Relaxed structures from a DFT study of CH2CHCH adsorbed on Si-terminated MnP-type RhSi(011) (axes b < a < c)

They can include metastable forms and reference structures, such as a clean host or a free molecule. Learned potentials proposed many of the starting structures, and made any amorphous part.

A slab (C3H4Rh48Si48), relaxed in rev-vdW-DF2 with the first 48 atoms held:
103
Lattice="13.2151 0 0 -5.5688 11.9845 0 0 0 25" pbc="T T F"
Si 12.645 1.027 6
Si 5.431 1.414 6
Si 7.949 4.023 6
Si 0.735 4.41 6
Si 3.253 7.019 6
Si 9.255 7.406 6
Si -1.443 10.016 6
Si 4.559 10.403 6
Rh 10.353 0.718 6.726
Rh 1.421 2.201 6.726
Rh 5.657 3.714 6.726
Rh 9.94 5.197 6.726
Rh 0.961 6.71 6.726
Rh 5.244 8.194 6.726
Rh -3.735 9.707 6.726
Rh 0.548 11.19 6.726
Rh 3.475 0.243 6.992
Rh 7.711 1.756 6.992
Rh -1.221 3.239 6.992
Rh 3.015 4.752 6.992
Rh 7.298 6.235 6.992
Rh -1.681 7.748 6.992
Rh 2.602 9.231 6.992
Rh 6.838 10.744 6.992
Si 3.701 2.543 7.718
Si 9.702 2.93 7.718
Si -0.995 5.539 7.718
Si 5.006 5.926 7.718
Si 7.524 8.535 7.718
Si 0.31 8.922 7.718
Si 2.828 11.531 7.718
Si -4.386 11.918 7.718
Si 0.161 2.173 8.795
Si 6.162 2.559 8.795
Si 8.68 5.169 8.795
Si 1.466 5.556 8.795
Si 3.984 8.165 8.795
Si -3.23 8.552 8.795
Si -0.712 11.161 8.795
Si 5.289 11.548 8.795
Rh 6.848 0.35 9.521
Rh 11.084 1.863 9.521
Rh 2.152 3.346 9.521
Rh 6.388 4.859 9.521
Rh -2.544 6.343 9.521
Rh 1.692 7.856 9.521
Rh 5.975 9.339 9.521
Rh -3.004 10.852 9.521
Rh 4.225 1.393 9.725
Rh 8.439 2.913 9.736
Rh -0.471 4.397 9.736
Rh 3.742 5.919 9.73
Rh 8.05 7.387 9.73
Rh 3.36 10.389 9.696
Rh 7.566 11.909 9.732
Rh -0.942 8.938 9.761
Si 9.115 0.699 10.502
Si 1.927 1.085 10.473
Si 4.428 3.704 10.472
Si 10.447 4.077 10.485
Si -0.269 6.711 10.509
Si 5.753 7.072 10.467
Si 8.245 9.695 10.475
Si 1.071 10.095 10.47
Si 4.732 9.448 11.649
Si 5.652 0.405 11.662
Si 11.681 0.784 11.675
Si 0.906 3.456 11.665
Si 7.015 3.755 11.668
Si 9.451 6.441 11.67
Si 2.261 6.802 11.706
Si -2.417 9.742 11.667
Rh 2.435 9.159 12.147
Rh 3.303 0.15 12.227
Rh 3.01 4.569 12.246
Rh 7.133 6.144 12.24
Rh 7.699 1.543 12.274
Rh -1.395 3.154 12.262
Rh -1.684 7.534 12.277
Rh 6.828 10.557 12.253
Rh 0.706 1.158 12.491
Rh 5.01 2.609 12.476
Rh 9.231 4.152 12.5
Rh 0.319 5.624 12.498
Rh 4.524 7.144 12.475
Rh 8.822 8.615 12.494
Rh -0.23 10.085 12.456
Rh 4.126 11.599 12.515
Si 2.711 2.333 13.014
Si 5.237 4.926 13.017
Si 6.515 8.318 13.028
Si -4.166 10.931 13.037
Si 9.911 1.926 13.06
Si -1.987 5.335 13.084
Si 0.58 7.938 13.283
Si 1.849 11.242 13.265
C 0.456 10.94 14.489
H -0.183 11.811 14.685
C -0.012 9.729 15.002
C 0.738 8.438 15.124
H 1.792 8.563 15.407
H -1.021 9.736 15.432
H 0.238 7.74 15.808

A slab (C3H4Rh48Si48), relaxed in rev-vdW-DF2 with the first 48 atoms held:
103
Lattice="13.2151 0 0 -5.5688 11.9845 0 0 0 25" pbc="T T F"
Si 12.645 1.027 6
Si 5.431 1.414 6
Si 7.949 4.023 6
Si 0.735 4.41 6
Si 3.253 7.019 6
Si 9.255 7.406 6
Si -1.443 10.016 6
Si 4.559 10.403 6
Rh 10.353 0.718 6.726
Rh 1.421 2.201 6.726
Rh 5.657 3.714 6.726
Rh 9.94 5.197 6.726
Rh 0.961 6.71 6.726
Rh 5.244 8.194 6.726
Rh -3.735 9.707 6.726
Rh 0.548 11.19 6.726
Rh 3.475 0.243 6.992
Rh 7.711 1.756 6.992
Rh -1.221 3.239 6.992
Rh 3.015 4.752 6.992
Rh 7.298 6.235 6.992
Rh -1.681 7.748 6.992
Rh 2.602 9.231 6.992
Rh 6.838 10.744 6.992
Si 3.701 2.543 7.718
Si 9.702 2.93 7.718
Si -0.995 5.539 7.718
Si 5.006 5.926 7.718
Si 7.524 8.535 7.718
Si 0.31 8.922 7.718
Si 2.828 11.531 7.718
Si -4.386 11.918 7.718
Si 0.161 2.173 8.795
Si 6.162 2.559 8.795
Si 8.68 5.169 8.795
Si 1.466 5.556 8.795
Si 3.984 8.165 8.795
Si -3.23 8.552 8.795
Si -0.712 11.161 8.795
Si 5.289 11.548 8.795
Rh 6.848 0.35 9.521
Rh 11.084 1.863 9.521
Rh 2.152 3.346 9.521
Rh 6.388 4.859 9.521
Rh -2.544 6.343 9.521
Rh 1.692 7.856 9.521
Rh 5.975 9.339 9.521
Rh -3.004 10.852 9.521
Rh 4.228 1.395 9.723
Rh 8.441 2.922 9.731
Rh -0.471 4.392 9.734
Rh 3.75 5.92 9.739
Rh 8.047 7.383 9.72
Rh -0.952 8.915 9.728
Rh 3.355 10.385 9.731
Rh 7.562 11.902 9.775
Si 9.122 0.714 10.466
Si 1.956 1.073 10.468
Si 4.431 3.703 10.489
Si 10.454 4.073 10.484
Si -0.268 6.703 10.477
Si 5.772 7.067 10.49
Si 8.243 9.707 10.484
Si 1.054 10.072 10.476
Si 11.704 0.805 11.647
Si 4.774 9.405 11.64
Si 5.617 0.466 11.662
Si 0.934 3.459 11.674
Si 7.011 3.79 11.674
Si 9.432 6.428 11.656
Si 2.321 6.777 11.668
Si -2.417 9.802 11.692
Rh 3.329 0.17 12.243
Rh -1.692 7.574 12.242
Rh 2.45 9.15 12.243
Rh 7.717 1.573 12.261
Rh -1.368 3.158 12.269
Rh 3.019 4.569 12.274
Rh 7.136 6.143 12.283
Rh 0.721 1.14 12.44
Rh 8.816 8.594 12.402
Rh 6.805 10.601 12.353
Rh 5.02 2.638 12.504
Rh 9.247 4.151 12.508
Rh 0.317 5.638 12.497
Rh 4.552 7.157 12.477
Rh -0.159 10.152 12.496
Rh 4.145 11.613 12.462
Si 9.941 1.938 13.04
Si -1.979 5.341 13.039
Si 0.546 7.944 13.026
Si 1.843 11.32 13.028
Si 2.708 2.314 13.055
Si 5.247 4.939 13.064
Si -4.093 10.913 13.232
Si 6.573 8.278 13.26
C 6.232 9.738 14.383
H 5.168 9.952 14.559
C 7.127 10.738 14.788
C -4.612 10.6 15.043
H 6.681 11.679 15.134
H -4.329 9.599 15.396
H -4.248 11.367 15.74

A slab (C3H4Rh48Si48), relaxed in rev-vdW-DF2 with the first 48 atoms held:
103
Lattice="13.2151 0 0 -5.5688 11.9845 0 0 0 25" pbc="T T F"
Si 12.645 1.027 6
Si 5.431 1.414 6
Si 7.949 4.023 6
Si 0.735 4.41 6
Si 3.253 7.019 6
Si 9.255 7.406 6
Si -1.443 10.016 6
Si 4.559 10.403 6
Rh 10.353 0.718 6.726
Rh 1.421 2.201 6.726
Rh 5.657 3.714 6.726
Rh 9.94 5.197 6.726
Rh 0.961 6.71 6.726
Rh 5.244 8.194 6.726
Rh -3.735 9.707 6.726
Rh 0.548 11.19 6.726
Rh 3.475 0.243 6.992
Rh 7.711 1.756 6.992
Rh -1.221 3.239 6.992
Rh 3.015 4.752 6.992
Rh 7.298 6.235 6.992
Rh -1.681 7.748 6.992
Rh 2.602 9.231 6.992
Rh 6.838 10.744 6.992
Si 3.701 2.543 7.718
Si 9.702 2.93 7.718
Si -0.995 5.539 7.718
Si 5.006 5.926 7.718
Si 7.524 8.535 7.718
Si 0.31 8.922 7.718
Si 2.828 11.531 7.718
Si -4.386 11.918 7.718
Si 0.161 2.173 8.795
Si 6.162 2.559 8.795
Si 8.68 5.169 8.795
Si 1.466 5.556 8.795
Si 3.984 8.165 8.795
Si -3.23 8.552 8.795
Si -0.712 11.161 8.795
Si 5.289 11.548 8.795
Rh 6.848 0.35 9.521
Rh 11.084 1.863 9.521
Rh 2.152 3.346 9.521
Rh 6.388 4.859 9.521
Rh -2.544 6.343 9.521
Rh 1.692 7.856 9.521
Rh 5.975 9.339 9.521
Rh -3.004 10.852 9.521
Rh 8.438 2.921 9.725
Rh -0.469 4.389 9.73
Rh 3.746 5.926 9.696
Rh 8.041 7.383 9.736
Rh -0.952 8.915 9.73
Rh 3.352 10.382 9.732
Rh 7.573 11.912 9.736
Rh 4.243 1.414 9.762
Si 9.127 0.707 10.473
Si 1.94 1.085 10.509
Si 4.444 3.726 10.471
Si 10.448 4.078 10.472
Si -0.271 6.699 10.467
Si 5.748 7.062 10.502
Si 8.251 9.694 10.485
Si 1.058 10.065 10.475
Si 2.314 6.775 11.648
Si 5.593 0.416 11.668
Si 11.707 0.78 11.665
Si 0.955 3.419 11.705
Si 6.94 3.798 11.663
Si 9.404 6.445 11.668
Si 4.744 9.425 11.675
Si -2.401 9.787 11.67
Rh 3.019 4.57 12.146
Rh 7.699 1.56 12.228
Rh -1.385 3.157 12.246
Rh -1.694 7.56 12.24
Rh 3.282 0.15 12.279
Rh 7.11 6.133 12.274
Rh 2.437 9.143 12.252
Rh 6.834 10.55 12.261
Rh 0.705 1.161 12.498
Rh 4.982 2.544 12.46
Rh 9.21 4.144 12.476
Rh 0.312 5.615 12.474
Rh 4.52 7.131 12.515
Rh 8.831 8.623 12.499
Rh -0.165 10.133 12.494
Rh 4.139 11.615 12.491
Si 9.929 1.944 13.014
Si -1.999 5.327 13.017
Si 0.538 7.915 13.028
Si 1.84 11.315 13.036
Si 6.525 8.302 13.06
Si -4.153 10.933 13.084
Si 2.693 2.373 13.284
Si 5.154 4.917 13.266
C 5.462 3.531 14.497
H 6.521 3.319 14.696
C 4.559 2.602 15.015
C 3.07 2.735 15.127
H 2.734 3.742 15.404
H 4.988 1.693 15.455
H 2.645 1.988 15.81

A slab (C3H4Rh48Si48), relaxed in rev-vdW-DF2 with the first 48 atoms held:
103
Lattice="13.2151 0 0 -5.5688 11.9845 0 0 0 25" pbc="T T F"
Si 12.645 1.027 6
Si 5.431 1.414 6
Si 7.949 4.023 6
Si 0.735 4.41 6
Si 3.253 7.019 6
Si 9.255 7.406 6
Si -1.443 10.016 6
Si 4.559 10.403 6
Rh 10.353 0.718 6.726
Rh 1.421 2.201 6.726
Rh 5.657 3.714 6.726
Rh 9.94 5.197 6.726
Rh 0.961 6.71 6.726
Rh 5.244 8.194 6.726
Rh -3.735 9.707 6.726
Rh 0.548 11.19 6.726
Rh 3.475 0.243 6.992
Rh 7.711 1.756 6.992
Rh -1.221 3.239 6.992
Rh 3.015 4.752 6.992
Rh 7.298 6.235 6.992
Rh -1.681 7.748 6.992
Rh 2.602 9.231 6.992
Rh 6.838 10.744 6.992
Si 3.701 2.543 7.718
Si 9.702 2.93 7.718
Si -0.995 5.539 7.718
Si 5.006 5.926 7.718
Si 7.524 8.535 7.718
Si 0.31 8.922 7.718
Si 2.828 11.531 7.718
Si -4.386 11.918 7.718
Si 0.161 2.173 8.795
Si 6.162 2.559 8.795
Si 8.68 5.169 8.795
Si 1.466 5.556 8.795
Si 3.984 8.165 8.795
Si -3.23 8.552 8.795
Si -0.712 11.161 8.795
Si 5.289 11.548 8.795
Rh 6.848 0.35 9.521
Rh 11.084 1.863 9.521
Rh 2.152 3.346 9.521
Rh 6.388 4.859 9.521
Rh -2.544 6.343 9.521
Rh 1.692 7.856 9.521
Rh 5.975 9.339 9.521
Rh -3.004 10.852 9.521
Rh 4.224 1.395 9.734
Rh 8.446 2.924 9.739
Rh -0.472 4.386 9.72
Rh 3.744 5.919 9.728
Rh 8.05 7.388 9.731
Rh 3.355 10.383 9.723
Rh 7.568 11.91 9.731
Rh -0.957 8.905 9.774
Si 9.127 0.707 10.489
Si 1.934 1.077 10.484
Si 4.428 3.706 10.477
Si 10.468 4.07 10.489
Si -0.276 6.71 10.483
Si 5.749 7.076 10.476
Si 8.249 9.703 10.466
Si 1.083 10.061 10.468
Si 9.469 6.408 11.638
Si -2.385 9.794 11.647
Si 5.629 0.462 11.674
Si 11.707 0.793 11.674
Si 0.912 3.432 11.656
Si 7.016 3.78 11.668
Si 2.279 6.806 11.693
Si 4.744 9.454 11.662
Rh 3.004 4.578 12.242
Rh 7.145 6.154 12.242
Rh 2.455 9.158 12.243
Rh 3.328 0.162 12.268
Rh 7.715 1.572 12.273
Rh -1.383 3.147 12.283
Rh 6.844 10.561 12.26
Rh 0.296 5.598 12.402
Rh -1.715 7.604 12.352
Rh -0.152 10.128 12.44
Rh 0.728 1.154 12.508
Rh 5.013 2.641 12.497
Rh 9.247 4.16 12.476
Rh 4.537 7.155 12.496
Rh 8.841 8.617 12.461
Rh 4.147 11.626 12.504
Si 2.717 2.345 13.039
Si 5.241 4.948 13.026
Si 6.538 8.323 13.028
Si -4.148 10.926 13.04
Si 9.942 1.942 13.064
Si 1.834 11.302 13.055
Si 0.601 7.916 13.232
Si -1.948 5.28 13.259
C -2.293 6.742 14.378
H 9.857 6.955 14.551
C -1.399 7.744 14.781
C 0.077 7.602 15.041
H -1.843 8.686 15.123
H 0.356 6.599 15.393
H 0.441 8.366 15.742
